Relaxed point defects in FeOs3Nb4Sb4 (P-43m)

Each is one defect in a periodic cell, named by the atoms that it adds and removes. Nearby atoms may have rearranged, and its site needn't be the most stable one. Unless it was free, the lattice is the bulk crystal's, which may come from another functional.

Nb in place of one Fe atom (Fe3Nb17Os12Sb16, charge +2, atomic moments summing to 0.9 μB), relaxed in r2SCAN:
48
Lattice="6.138 -6.138 -6.138 6.138 6.138 -6.138 6.138 -6.138 6.138" pbc="T T T"
Nb 10.669 -1.629 -10.613
Os 12.269 -3.091 -9.179
Os 9.17 -0.032 -9.157
Nb 7.656 -1.504 -7.654
Sb 10.812 -1.482 -7.605
Sb 7.625 1.502 -7.622
Nb 18.26 -6.114 -6.122
Os 9.236 -3.053 -6.139
Sb 10.789 -4.662 -4.666
Sb 7.627 -1.503 -4.658
Nb 10.766 -1.518 -4.658
Sb 4.668 1.48 -4.66
Nb 10.778 -7.648 -4.627
Nb 7.734 -4.562 -4.562
Nb 13.781 -4.634 -4.62
Nb 4.633 -1.479 -4.622
Nb 7.658 1.497 -4.629
Sb 4.572 -4.541 -4.49
Os 9.23 -6.135 -3.055
Os 12.285 -3.115 -3.122
Os 9.183 0.022 -3.121
Os 6.152 -3.017 -3.013
Sb 10.735 -1.585 -1.62
Nb 7.677 -7.663 -1.508
Sb 10.806 -7.626 -1.482
Sb 7.628 -4.657 -1.494
Nb 10.767 -4.659 -1.523
Nb 4.625 -4.624 -1.483
Sb 4.642 -1.477 -1.475
Nb 7.649 -1.512 -1.528
Sb 1.541 1.515 -1.516
Nb 4.64 1.508 -1.518
Sb 7.627 1.474 -1.478
Os 9.191 -9.19 -0.017
Fe 6.151 -6.14 -0.005
Fe 12.276 -6.142 -0.002
Os 3.092 -3.089 -0.003
Os 9.194 -3.093 0.009
Fe 6.126 -0.001 -0.003
Sb 7.63 -7.627 1.489
Sb 4.672 -4.659 1.458
Nb 7.675 -4.622 1.497
Sb 1.54 -1.52 1.505
Sb 7.625 -1.481 1.472
Os 9.224 -6.144 3.049
Os 6.13 -3.054 3.03
Nb 4.537 -4.52 4.456
Nb 7.714 -7.71 4.561

Nb in place of one Os atom (Fe4Nb17Os11Sb16, charge +3, atomic moments summing to 2.2 μB), relaxed in r2SCAN:
48
Lattice="6.138 -6.138 -6.138 6.138 6.138 -6.138 6.138 -6.138 6.138" pbc="T T T"
Os 12.294 -3.058 -9.186
Os 9.187 -0.063 -9.177
Nb 7.665 4.586 -7.651
Nb 10.792 -4.604 -7.623
Sb 13.793 -4.631 -7.609
Nb 7.653 -1.524 -7.645
Sb 10.786 -1.543 -7.62
Nb 10.713 1.375 -7.55
Fe 12.302 -6.071 -6.061
Os 9.184 -3.082 -6.128
Fe 12.262 -0.01 -6.133
Os 9.189 3.036 -6.093
Sb 16.907 -4.837 -4.701
Nb 7.622 -4.633 -4.657
Nb 10.747 -7.656 -4.556
Sb 10.764 -4.627 -4.616
Nb 13.798 -4.645 -4.6
Sb 7.585 -1.504 -4.633
Nb 10.738 -1.529 -4.609
Sb 13.769 -1.529 -4.624
Nb 7.657 1.509 -4.624
Sb 10.791 1.479 -4.612
Sb 4.66 1.592 -4.624
Sb 7.619 4.64 -4.639
Nb 5.738 -2.925 -3.152
Os 9.161 -6.124 -3.066
Os 12.271 -3.071 -3.065
Os 3.165 -0.046 -3.052
Os 9.195 -0.007 -3.068
Sb 10.799 -7.661 -1.608
Sb 7.536 -4.554 -1.585
Nb 7.677 -7.651 -1.498
Nb 10.727 -4.628 -1.518
Sb 13.762 -4.644 -1.502
Nb 7.627 -1.48 -1.505
Sb 10.763 -1.524 -1.511
Sb 1.522 1.461 -1.517
Nb 10.784 1.476 -1.539
Sb 4.64 -1.407 -1.251
Fe 12.246 -6.094 -0.063
Fe 12.291 -0.06 -0.054
Os 9.279 -9.218 0.009
Os 9.167 -3.08 -0.02
Nb 10.649 -7.346 1.187
Nb 7.676 -4.66 1.501
Nb 10.744 -1.567 1.507
Sb 7.619 -1.509 1.494
Os 6.168 -3.108 3.052

Nb in place of one Sb atom (Fe4Nb17Os12Sb15, charge -2), loosely relaxed in r2SCAN:
48
Lattice="6.138 -6.138 -6.138 6.138 6.138 -6.138 6.138 -6.138 6.138" pbc="T T T"
Nb 13.778 -1.522 -7.661
Nb 10.751 1.505 -7.66
Sb 10.777 -1.499 -7.642
Os 9.194 -3.078 -6.146
Os 15.319 -3.066 -6.13
Fe 6.147 -0.028 -6.13
Fe 12.27 -0.006 -6.146
Os 9.193 3.055 -6.139
Sb 10.783 -4.655 -4.657
Sb 16.915 -4.656 -4.655
Sb 10.772 1.48 -4.651
Sb 7.604 4.651 -4.673
Nb 13.781 -4.652 -4.64
Nb 7.657 -4.607 -4.62
Sb 7.637 -1.484 -4.64
Nb 10.755 -1.525 -4.62
Sb 13.747 -1.512 -4.641
Nb 7.639 1.52 -4.638
Os 9.184 -6.163 -3.093
Os 15.329 -6.138 -3.082
Os 6.131 -3.078 -3.082
Os 6.138 3.055 -3.084
Os 12.22 -3.067 -3.037
Os 9.254 -0.022 -3.023
Nb 10.766 -10.757 -1.511
Nb 13.782 -7.657 -1.52
Sb 10.778 -7.647 -1.5
Sb 7.62 -4.655 -1.494
Nb 10.752 -4.656 -1.525
Sb 13.755 -4.65 -1.503
Sb 4.634 -1.499 -1.5
Nb 7.657 -1.524 -1.522
Nb 10.774 -1.513 -1.503
Nb 13.759 -1.515 -1.526
Nb 4.616 1.505 -1.526
Sb 7.626 1.48 -1.504
Os 9.24 -3.066 -0.058
Fe 12.224 -0.001 -0.052
Fe 6.13 -0.006 -0.007
Nb 10.757 -7.657 1.505
Nb 7.637 -4.652 1.504
Sb 10.774 -4.65 1.478
Nb 4.616 -1.522 1.501
Sb 7.636 -1.512 1.47
Nb 10.751 -1.515 1.482
Os 6.147 -3.066 3.042
Os 9.195 -6.138 3.052
Sb 7.621 -4.656 4.639

Nb in place of one Sb atom (Fe4Nb17Os12Sb15, charge -4), loosely relaxed in r2SCAN:
48
Lattice="6.138 -6.138 -6.138 6.138 6.138 -6.138 6.138 -6.138 6.138" pbc="T T T"
Sb 7.633 -4.641 -7.633
Sb 10.791 -1.487 -7.64
Os 9.209 -3.069 -6.154
Fe 6.195 -6.087 -6.09
Fe 12.272 -6.129 -6.139
Fe 6.143 -0.021 -6.143
Os 9.211 3.059 -6.137
Sb 4.653 -4.641 -4.653
Sb 10.789 -4.645 -4.652
Sb 7.63 -1.488 -4.657
Nb 7.663 -4.611 -4.623
Nb 13.791 -4.636 -4.635
Nb 10.753 -1.518 -4.589
Sb 13.758 -1.5 -4.64
Nb 7.653 1.522 -4.633
Sb 10.784 1.487 -4.644
Os 9.208 -6.157 -3.077
Os 15.34 -6.125 -3.079
Os 6.132 -3.069 -3.076
Os 12.262 -3.072 -3.07
Os 9.198 -0.005 -3.087
Os 6.148 3.059 -3.075
Nb 7.657 -7.652 -1.52
Sb 10.79 -7.641 -1.495
Nb 13.788 -7.648 -1.524
Nb 4.624 -4.623 -1.521
Sb 7.633 -4.646 -1.496
Nb 10.758 -4.605 -1.527
Sb 13.761 -4.639 -1.499
Sb 4.646 -1.487 -1.494
Nb 7.696 -1.518 -1.532
Nb 10.787 -1.48 -1.497
Nb 13.728 -1.494 -1.502
Nb 4.627 1.514 -1.523
Sb 7.641 1.487 -1.501
Nb 10.782 1.457 -1.504
Os 9.199 -9.198 0.004
Fe 6.146 -6.13 -0.014
Os 9.214 -3.072 -0.022
Nb 10.782 -1.494 1.443
Nb 10.761 -7.648 1.503
Nb 7.649 -4.636 1.507
Sb 10.786 -4.639 1.477
Sb 1.495 -1.492 1.486
Nb 4.627 -1.514 1.509
Sb 7.644 -1.5 1.474
Os 9.206 -6.125 3.055
Os 6.151 -3.059 3.052

Nb in place of one Sb atom (Fe4Nb17Os12Sb15, charge -1, atomic moments summing to 1 μB), relaxed in r2SCAN:
48
Lattice="6.138 -6.138 -6.138 6.138 6.138 -6.138 6.138 -6.138 6.138" pbc="T T T"
Nb 13.78 -1.521 -7.661
Nb 10.752 1.505 -7.661
Sb 10.778 -1.5 -7.643
Os 9.192 -3.082 -6.146
Os 15.32 -3.068 -6.132
Fe 6.144 -0.02 -6.133
Fe 12.273 -0.002 -6.146
Os 9.196 3.05 -6.136
Sb 10.785 -4.653 -4.654
Sb 16.914 -4.657 -4.658
Sb 10.774 1.48 -4.65
Sb 7.607 4.646 -4.67
Nb 13.785 -4.65 -4.646
Nb 7.666 -4.605 -4.61
Sb 7.634 -1.488 -4.643
Nb 10.756 -1.522 -4.639
Sb 13.749 -1.508 -4.643
Nb 7.634 1.516 -4.643
Os 9.187 -6.155 -3.09
Os 15.326 -6.135 -3.079
Os 6.131 -3.082 -3.085
Os 6.141 3.05 -3.081
Os 12.213 -3.041 -3.026
Os 9.259 -0.046 -3.018
Nb 10.758 -10.752 -1.519
Nb 13.781 -7.657 -1.521
Sb 10.778 -7.645 -1.5
Sb 7.623 -4.653 -1.492
Nb 10.754 -4.657 -1.523
Sb 13.756 -4.649 -1.502
Sb 4.633 -1.5 -1.499
Nb 7.638 -1.522 -1.521
Nb 10.77 -1.514 -1.506
Nb 13.783 -1.519 -1.527
Nb 4.616 1.505 -1.524
Sb 7.627 1.48 -1.503
Os 9.251 -3.041 -0.064
Fe 12.205 -0.042 -0.072
Fe 6.131 -0.002 -0.004
Nb 10.756 -7.657 1.504
Nb 7.631 -4.65 1.508
Sb 10.775 -4.649 1.479
Nb 4.615 -1.521 1.503
Sb 7.634 -1.508 1.472
Nb 10.75 -1.519 1.506
Os 9.198 -6.135 3.049
Os 6.145 -3.069 3.043
Sb 7.619 -4.657 4.638

Nb in place of one Sb atom (Fe4Nb17Os12Sb15, charge -3, atomic moments summing to 1 μB), loosely relaxed in r2SCAN:
48
Lattice="6.138 -6.138 -6.138 6.138 6.138 -6.138 6.138 -6.138 6.138" pbc="T T T"
Sb 10.79 -1.488 -7.64
Os 9.208 -3.068 -6.15
Fe 6.158 -6.099 -6.128
Fe 12.277 -6.133 -6.139
Os 15.331 -3.058 -6.13
Fe 6.148 -0.019 -6.137
Os 9.209 3.06 -6.137
Sb 4.651 -4.641 -4.651
Sb 10.791 -4.645 -4.655
Nb 7.668 -4.603 -4.617
Nb 13.791 -4.64 -4.637
Sb 7.637 -1.481 -4.649
Nb 10.758 -1.518 -4.602
Sb 13.757 -1.504 -4.637
Nb 7.652 1.526 -4.633
Sb 10.783 1.486 -4.645
Os 9.201 -6.155 -3.084
Os 15.339 -6.126 -3.08
Os 6.136 -3.068 -3.078
Os 12.242 -3.067 -3.052
Os 9.227 -0.013 -3.057
Os 6.148 3.06 -3.076
Nb 7.653 -7.652 -1.519
Sb 10.788 -7.641 -1.497
Nb 13.789 -7.647 -1.521
Nb 4.624 -4.624 -1.521
Sb 7.631 -4.645 -1.495
Nb 10.759 -4.629 -1.525
Sb 13.763 -4.639 -1.5
Sb 4.646 -1.488 -1.496
Nb 7.683 -1.517 -1.527
Nb 10.79 -1.487 -1.495
Nb 13.75 -1.499 -1.511
Sb 1.496 1.497 -1.496
Nb 4.627 1.514 -1.523
Sb 7.64 1.486 -1.502
Fe 6.146 -6.133 -0.009
Os 9.233 -3.067 -0.043
Nb 10.764 -7.647 1.504
Nb 7.648 -4.64 1.506
Sb 10.785 -4.639 1.478
Sb 1.489 -1.488 1.479
Nb 4.628 -1.514 1.505
Sb 7.648 -1.503 1.472
Nb 10.774 -1.499 1.465
Os 6.155 -3.058 3.047
Os 9.205 -6.126 3.053
Nb 4.642 -4.642 4.634

Fe in place of one Nb atom (Fe5Nb15Os12Sb16, charge -1, atomic moments summing to 2.1 μB), loosely relaxed in r2SCAN:
48
Lattice="6.138 -6.138 -6.138 6.138 6.138 -6.138 6.138 -6.138 6.138" pbc="T T T"
Os 12.281 -3.065 -9.209
Os 9.219 0.002 -9.211
Nb 10.776 1.493 -7.673
Sb 7.626 -4.654 -7.57
Sb 13.767 -4.644 -7.626
Sb 10.763 -1.518 -7.624
Fe 12.263 -0.012 -6.163
Os 9.191 -3.07 -6.095
Sb 7.625 -7.583 -4.659
Sb 4.714 -4.655 -4.657
Sb 10.806 -4.647 -4.659
Sb 7.628 -1.469 -4.655
Fe 7.649 -4.62 -4.634
Nb 13.815 -4.623 -4.627
Nb 10.748 -1.526 -4.61
Nb 7.658 1.535 -4.626
Os 12.281 -9.201 -3.066
Os 9.186 -6.09 -3.098
Os 6.188 -3.07 -3.093
Os 12.276 -3.07 -3.078
Os 3.073 0.002 -3.065
Os 9.205 0.012 -3.079
Nb 13.78 -7.665 -1.508
Nb 7.641 -7.636 -1.533
Sb 10.762 -7.614 -1.522
Sb 7.624 -4.647 -1.478
Nb 10.752 -4.596 -1.532
Sb 13.772 -4.647 -1.498
Sb 4.66 -1.518 -1.521
Nb 7.673 -1.525 -1.536
Sb 10.778 -1.496 -1.506
Nb 13.783 -1.509 -1.516
Nb 4.611 1.493 -1.508
Os 9.219 -9.201 -0.002
Fe 12.267 -6.147 -0.017
Os 3.074 -3.064 -0.002
Os 9.206 -3.07 -0.009
Fe 12.234 -0.063 -0.049
Fe 6.12 -0.012 -0.02
Nb 10.776 -7.665 1.496
Sb 7.632 -7.627 1.482
Sb 4.657 -4.644 1.483
Nb 7.656 -4.623 1.53
Sb 10.787 -4.647 1.487
Nb 4.613 -1.498 1.496
Sb 7.628 -1.489 1.486
Nb 10.768 -1.51 1.5
Nb 4.632 -4.63 4.624

Fe in place of one Nb atom (Fe5Nb15Os12Sb16, charge -2, atomic moments summing to 3 μB), relaxed in r2SCAN:
48
Lattice="6.138 -6.138 -6.138 6.138 6.138 -6.138 6.138 -6.138 6.138" pbc="T T T"
Os 9.214 0.003 -9.206
Nb 10.764 1.509 -7.66
Nb 10.738 -4.626 -7.636
Sb 13.756 -4.649 -7.614
Nb 7.645 -1.528 -7.639
Sb 10.784 -1.497 -7.629
Nb 13.792 -1.518 -7.649
Sb 7.625 1.485 -7.625
Sb 7.615 -4.666 -7.527
Os 15.348 -3.086 -6.115
Os 9.204 -3.027 -6.134
Fe 6.13 -0.009 -6.129
Fe 12.262 -0.008 -6.14
Os 9.192 3.068 -6.122
Nb 10.748 -7.658 -4.606
Sb 7.614 -7.563 -4.645
Sb 4.732 -4.666 -4.644
Sb 10.746 -4.654 -4.645
Fe 7.69 -4.624 -4.581
Nb 13.79 -4.637 -4.618
Nb 4.621 -1.529 -4.617
Sb 7.619 -1.486 -4.639
Nb 10.742 -1.522 -4.614
Sb 13.76 -1.502 -4.638
Sb 4.635 1.484 -4.635
Nb 7.644 1.529 -4.615
Sb 10.783 1.488 -4.641
Os 12.281 -9.224 -3.051
Os 12.261 -3.089 -3.072
Os 6.129 -3.031 -3.056
Os 9.192 0.006 -3.066
Os 6.139 3.067 -3.068
Os 9.228 -6.181 -3.028
Os 3.054 0.001 -3.045
Sb 10.787 -7.653 -1.473
Sb 7.614 -4.654 -1.507
Nb 10.744 -4.637 -1.514
Sb 4.632 -1.497 -1.476
Nb 7.647 -1.523 -1.516
Sb 10.75 -1.528 -1.51
Nb 13.754 -1.521 -1.502
Nb 10.763 1.482 -1.497
Fe 12.2 -0.1 -0.06
Os 9.189 -3.087 0.004
Fe 6.12 -0.008 0.003
Nb 7.642 -4.636 1.534
Sb 7.62 -1.501 1.501
Nb 10.758 -1.52 1.496

Fe in place of one Sb atom (Fe5Nb16Os12Sb15, charge +1, atomic moments summing to 2.3 μB), loosely relaxed in r2SCAN:
48
Lattice="6.138 -6.138 -6.138 6.138 6.138 -6.138 6.138 -6.138 6.138" pbc="T T T"
Sb 10.787 -1.49 -7.652
Fe 12.275 -6.124 -6.13
Os 9.202 -3.074 -6.145
Os 15.325 -3.065 -6.124
Fe 6.154 -0.009 -6.131
Os 9.208 3.053 -6.129
Sb 16.909 -4.643 -4.652
Sb 7.63 4.629 -4.655
Nb 7.661 -4.621 -4.625
Sb 10.779 -4.632 -4.64
Nb 13.772 -4.613 -4.62
Sb 7.646 -1.501 -4.64
Nb 10.763 -1.511 -4.644
Sb 13.755 -1.484 -4.63
Nb 7.669 1.492 -4.616
Os 9.2 -6.142 -3.085
Os 15.329 -6.118 -3.078
Os 6.141 -3.074 -3.084
Os 6.156 3.053 -3.077
Os 12.178 -2.972 -2.974
Os 9.298 -0.09 -2.987
Nb 7.654 -7.653 -1.514
Sb 10.786 -7.652 -1.5
Nb 13.79 -7.646 -1.522
Nb 10.767 -4.655 -1.518
Nb 4.624 -4.622 -1.518
Sb 7.645 -4.632 -1.506
Sb 13.759 -4.629 -1.485
Sb 4.633 -1.491 -1.498
Nb 7.641 -1.512 -1.522
Fe 10.775 -1.502 -1.51
Nb 4.629 1.516 -1.523
Sb 7.647 1.483 -1.486
Os 9.31 -2.973 -0.107
Fe 12.189 -0.089 -0.097
Fe 6.155 -6.124 -0.011
Nb 10.764 -7.645 1.505
Sb 4.661 -4.654 1.5
Nb 7.665 -4.612 1.487
Sb 10.8 -4.629 1.474
Nb 4.633 -1.515 1.507
Sb 7.654 -1.485 1.47
Nb 10.774 -1.502 1.493
Os 9.207 -6.118 3.044
Os 6.161 -3.066 3.041
Nb 7.641 -7.64 4.628
Nb 4.634 -4.634 4.626
Sb 7.633 -4.643 4.625

Fe in place of one Sb atom (Fe5Nb16Os12Sb15, charge -1, atomic moments summing to 4.1 μB), loosely relaxed in r2SCAN:
48
Lattice="6.138 -6.138 -6.138 6.138 6.138 -6.138 6.138 -6.138 6.138" pbc="T T T"
Sb 10.789 -1.485 -7.641
Sb 7.63 1.504 -7.62
Fe 12.277 -6.122 -6.132
Os 9.201 -3.072 -6.146
Os 15.323 -3.065 -6.12
Os 9.209 3.062 -6.133
Sb 7.635 -1.485 -4.651
Sb 4.665 1.504 -4.655
Sb 7.632 4.642 -4.653
Nb 7.673 -4.608 -4.613
Sb 10.778 -4.638 -4.649
Nb 13.772 -4.611 -4.619
Nb 10.755 -1.511 -4.591
Sb 13.752 -1.489 -4.631
Nb 7.66 1.513 -4.626
Os 9.207 -6.151 -3.077
Os 15.335 -6.119 -3.079
Os 6.14 -3.073 -3.085
Os 6.153 3.062 -3.076
Os 12.219 -3.042 -3.017
Os 9.244 -0.035 -3.041
Nb 7.652 -7.652 -1.509
Sb 10.787 -7.669 -1.498
Nb 13.793 -7.648 -1.528
Nb 10.77 -4.66 -1.515
Nb 4.625 -4.617 -1.52
Sb 7.636 -4.638 -1.507
Sb 4.645 -1.485 -1.497
Nb 7.694 -1.511 -1.53
Fe 10.785 -1.464 -1.5
Nb 13.733 -1.505 -1.513
Nb 10.767 1.448 -1.518
Nb 4.627 1.521 -1.522
Sb 7.639 1.489 -1.491
Os 9.268 -3.042 -0.066
Fe 6.153 -6.122 -0.008
Fe 12.279 -6.15 -0.006
Fe 12.244 -0.036 -0.041
Nb 10.772 -1.505 1.448
Sb 10.781 -10.78 1.484
Nb 10.757 -7.648 1.508
Sb 4.656 -4.649 1.492
Nb 7.666 -4.611 1.487
Nb 4.638 -1.514 1.505
Sb 7.654 -1.489 1.467
Os 6.164 -3.065 3.038
Os 9.206 -6.119 3.05
Sb 7.631 -4.642 4.634

Fe in place of one Sb atom (Fe5Nb16Os12Sb15, charge -3, atomic moments summing to 4 μB), relaxed in r2SCAN:
48
Lattice="6.138 -6.138 -6.138 6.138 6.138 -6.138 6.138 -6.138 6.138" pbc="T T T"
Sb 10.792 -1.486 -7.636
Fe 6.148 -6.102 -6.136
Fe 12.277 -6.128 -6.135
Os 9.208 -3.068 -6.147
Os 15.337 -3.062 -6.133
Fe 6.153 -0.011 -6.132
Os 9.205 3.065 -6.138
Sb 10.788 -4.644 -4.655
Nb 7.659 -4.613 -4.626
Nb 13.789 -4.633 -4.633
Sb 7.641 -1.483 -4.645
Sb 13.761 -1.499 -4.644
Nb 7.656 1.518 -4.63
Nb 10.761 -1.518 -4.548
Os 9.201 -6.148 -3.084
Os 15.342 -6.128 -3.082
Os 6.138 -3.067 -3.077
Os 12.267 -3.083 -3.07
Os 9.223 0.007 -3.062
Os 6.148 3.065 -3.081
Nb 7.655 -7.651 -1.52
Sb 10.79 -7.633 -1.495
Nb 13.793 -7.648 -1.521
Nb 4.624 -4.622 -1.522
Sb 7.631 -4.645 -1.497
Nb 10.76 -4.573 -1.525
Sb 13.767 -4.642 -1.494
Sb 4.649 -1.486 -1.494
Nb 7.738 -1.518 -1.524
Fe 10.79 -1.505 -1.494
Nb 13.679 -1.503 -1.518
Nb 10.774 1.439 -1.51
Nb 4.625 1.516 -1.523
Sb 7.635 1.489 -1.494
Fe 6.15 -6.128 -0.009
Os 9.215 -3.082 -0.017
Nb 10.767 -1.503 1.394
Sb 10.785 -10.778 1.49
Nb 10.764 -7.647 1.507
Sb 4.653 -4.649 1.488
Nb 7.652 -4.634 1.504
Sb 10.791 -4.642 1.482
Sb 1.489 -1.488 1.48
Nb 4.628 -1.513 1.507
Sb 7.641 -1.498 1.477
Os 9.203 -6.129 3.057
Os 6.152 -3.063 3.052
Sb 7.637 -4.641 4.638

Fe in place of one Sb atom (Fe5Nb16Os12Sb15, charge +2, atomic moments summing to 1.1 μB), loosely relaxed in r2SCAN:
48
Lattice="6.138 -6.138 -6.138 6.138 6.138 -6.138 6.138 -6.138 6.138" pbc="T T T"
Sb 10.787 -1.494 -7.653
Sb 13.786 -4.649 -7.624
Sb 7.626 1.511 -7.625
Fe 12.28 -6.127 -6.132
Os 9.201 -3.073 -6.146
Os 15.325 -3.065 -6.123
Fe 6.149 -0.008 -6.135
Os 9.206 3.053 -6.127
Sb 16.91 -4.641 -4.653
Sb 4.66 1.511 -4.658
Sb 7.629 4.628 -4.656
Nb 7.658 -4.624 -4.627
Sb 10.777 -4.631 -4.64
Nb 13.77 -4.604 -4.609
Sb 7.644 -1.499 -4.641
Nb 10.765 -1.51 -4.645
Nb 7.685 1.492 -4.6
Os 9.196 -6.143 -3.09
Os 15.335 -6.12 -3.08
Os 6.139 -3.073 -3.085
Os 6.158 3.053 -3.079
Os 12.188 -2.983 -2.985
Os 9.295 -0.083 -2.99
Nb 7.657 -7.655 -1.517
Sb 10.783 -7.655 -1.503
Nb 13.803 -7.651 -1.534
Nb 10.76 -4.65 -1.525
Nb 4.621 -4.62 -1.521
Sb 7.645 -4.63 -1.509
Sb 4.632 -1.494 -1.499
Nb 7.64 -1.51 -1.52
Fe 10.781 -1.497 -1.504
Nb 13.772 -1.5 -1.508
Nb 4.627 1.518 -1.525
Nb 10.772 1.496 -1.513
Os 9.3 -2.983 -0.096
Fe 12.184 -0.093 -0.101
Fe 6.153 -6.127 -0.006
Nb 10.751 -7.651 1.518
Sb 7.621 -7.621 1.508
Sb 4.66 -4.648 1.5
Nb 7.676 -4.604 1.484
Nb 4.63 -1.517 1.51
Sb 7.656 -1.483 1.474
Nb 10.777 -1.5 1.487
Os 6.163 -3.065 3.04
Os 9.205 -6.12 3.05
Sb 7.632 -4.641 4.626

Fe in place of one Sb atom (Fe5Nb16Os12Sb15, charge -2, atomic moments summing to 5 μB), loosely relaxed in r2SCAN:
48
Lattice="6.138 -6.138 -6.138 6.138 6.138 -6.138 6.138 -6.138 6.138" pbc="T T T"
Sb 10.79 -1.489 -7.635
Fe 12.278 -6.125 -6.133
Os 9.202 -3.077 -6.144
Os 15.336 -3.064 -6.134
Fe 6.152 -0.006 -6.133
Os 9.21 3.059 -6.135
Sb 7.628 4.641 -4.658
Nb 7.671 -4.608 -4.615
Sb 10.795 -4.641 -4.65
Nb 13.79 -4.627 -4.633
Sb 7.637 -1.487 -4.648
Nb 10.763 -1.514 -4.577
Sb 13.763 -1.492 -4.645
Nb 7.656 1.51 -4.629
Os 9.2 -6.138 -3.086
Os 15.338 -6.124 -3.076
Os 6.141 -3.077 -3.083
Os 12.254 -3.045 -3.051
Os 9.233 -0.024 -3.052
Os 6.151 3.059 -3.075
Nb 7.655 -7.65 -1.52
Sb 10.789 -7.63 -1.497
Nb 13.79 -7.647 -1.52
Nb 4.626 -4.623 -1.52
Sb 7.636 -4.641 -1.491
Nb 10.761 -4.57 -1.524
Sb 13.763 -4.639 -1.493
Sb 4.65 -1.489 -1.495
Nb 7.708 -1.514 -1.522
Fe 10.787 -1.495 -1.498
Nb 13.727 -1.512 -1.523
Nb 10.764 1.446 -1.521
Nb 4.627 1.515 -1.521
Sb 7.639 1.488 -1.494
Fe 6.152 -6.125 -0.008
Os 9.233 -3.045 -0.03
Fe 12.248 -0.029 -0.037
Nb 10.762 -1.512 1.442
Sb 10.782 -10.782 1.483
Nb 10.765 -7.647 1.505
Sb 4.653 -4.651 1.492
Nb 7.652 -4.627 1.505
Sb 10.792 -4.639 1.479
Nb 4.628 -1.512 1.508
Sb 7.64 -1.492 1.479
Os 9.209 -6.124 3.053
Os 6.151 -3.064 3.051
Sb 7.63 -4.645 4.635

Fe in place of one Sb atom (Fe5Nb16Os12Sb15, charge -4, atomic moments summing to 3 μB), relaxed in r2SCAN:
48
Lattice="6.138 -6.138 -6.138 6.138 6.138 -6.138 6.138 -6.138 6.138" pbc="T T T"
Sb 10.794 -1.486 -7.636
Os 9.21 -3.068 -6.152
Fe 6.191 -6.085 -6.094
Fe 12.273 -6.125 -6.135
Os 15.342 -3.068 -6.137
Fe 6.148 -0.012 -6.137
Os 9.207 3.064 -6.138
Sb 10.787 -4.643 -4.652
Sb 7.633 -1.491 -4.653
Sb 4.649 -4.64 -4.649
Nb 7.654 -4.621 -4.631
Nb 13.79 -4.634 -4.634
Sb 13.764 -1.497 -4.648
Nb 7.652 1.517 -4.633
Nb 10.758 -1.517 -4.534
Os 9.208 -6.15 -3.077
Os 15.343 -6.128 -3.081
Os 6.133 -3.068 -3.075
Os 12.288 -3.088 -3.089
Os 9.19 0.016 -3.095
Os 6.148 3.064 -3.079
Nb 7.66 -7.651 -1.521
Sb 10.792 -7.635 -1.493
Nb 13.79 -7.65 -1.523
Nb 4.625 -4.62 -1.522
Sb 7.633 -4.644 -1.498
Sb 13.766 -4.642 -1.495
Nb 10.759 -4.538 -1.526
Sb 4.65 -1.485 -1.492
Nb 7.751 -1.518 -1.527
Fe 10.788 -1.481 -1.497
Nb 13.657 -1.498 -1.509
Nb 10.778 1.38 -1.507
Sb 1.498 1.498 -1.498
Nb 4.625 1.518 -1.523
Sb 7.635 1.489 -1.496
Fe 6.15 -6.125 -0.012
Os 9.195 -3.088 0.003
Nb 10.776 -1.498 1.372
Nb 10.762 -7.649 1.505
Sb 4.651 -4.649 1.488
Nb 7.651 -4.634 1.506
Sb 10.79 -4.642 1.481
Sb 1.495 -1.492 1.486
Nb 4.626 -1.513 1.512
Sb 7.637 -1.496 1.479
Os 9.204 -6.128 3.058
Os 6.148 -3.068 3.057

Os in place of one Sb atom (Fe4Nb16Os13Sb15, charge +1, atomic moments summing to 2.1 μB), relaxed in r2SCAN:
48
Lattice="6.138 -6.138 -6.138 6.138 6.138 -6.138 6.138 -6.138 6.138" pbc="T T T"
Sb 10.789 -1.488 -7.654
Nb 10.759 1.516 -7.655
Sb 7.646 -4.629 -7.637
Nb 13.789 -1.517 -7.649
Fe 12.282 -6.133 -6.139
Os 9.211 -3.065 -6.139
Os 15.326 -3.073 -6.13
Fe 6.145 -0.009 -6.14
Os 9.201 3.056 -6.136
Sb 7.633 -1.482 -4.652
Sb 4.648 -4.628 -4.64
Nb 7.69 -4.594 -4.595
Sb 10.798 -4.641 -4.648
Nb 13.784 -4.637 -4.642
Nb 10.749 -1.52 -4.648
Sb 13.752 -1.509 -4.629
Nb 7.65 1.508 -4.635
Sb 10.777 1.485 -4.639
Os 9.21 -6.139 -3.075
Os 15.334 -6.123 -3.089
Os 6.147 -3.065 -3.075
Os 6.149 3.057 -3.084
Os 12.156 -2.975 -2.971
Os 9.283 -0.1 -3.002
Sb 10.787 -7.657 -1.498
Nb 13.79 -7.642 -1.528
Nb 10.759 -4.667 -1.526
Sb 7.637 -4.641 -1.487
Sb 13.758 -4.632 -1.506
Sb 4.632 -1.488 -1.497
Nb 7.637 -1.52 -1.536
Os 10.8 -1.466 -1.485
Nb 4.63 1.515 -1.527
Sb 7.646 1.485 -1.508
Os 9.314 -2.975 -0.129
Fe 12.231 -0.052 -0.055
Fe 6.146 -6.133 -0.003
Nb 10.758 -7.642 1.505
Nb 7.643 -4.637 1.498
Sb 10.779 -4.633 1.474
Sb 1.507 -1.498 1.497
Nb 4.636 -1.518 1.504
Sb 7.657 -1.508 1.468
Nb 10.783 -1.498 1.491
Os 9.196 -6.123 3.049
Os 6.155 -3.073 3.041
Nb 7.638 -7.636 4.636
Nb 4.642 -4.64 4.633
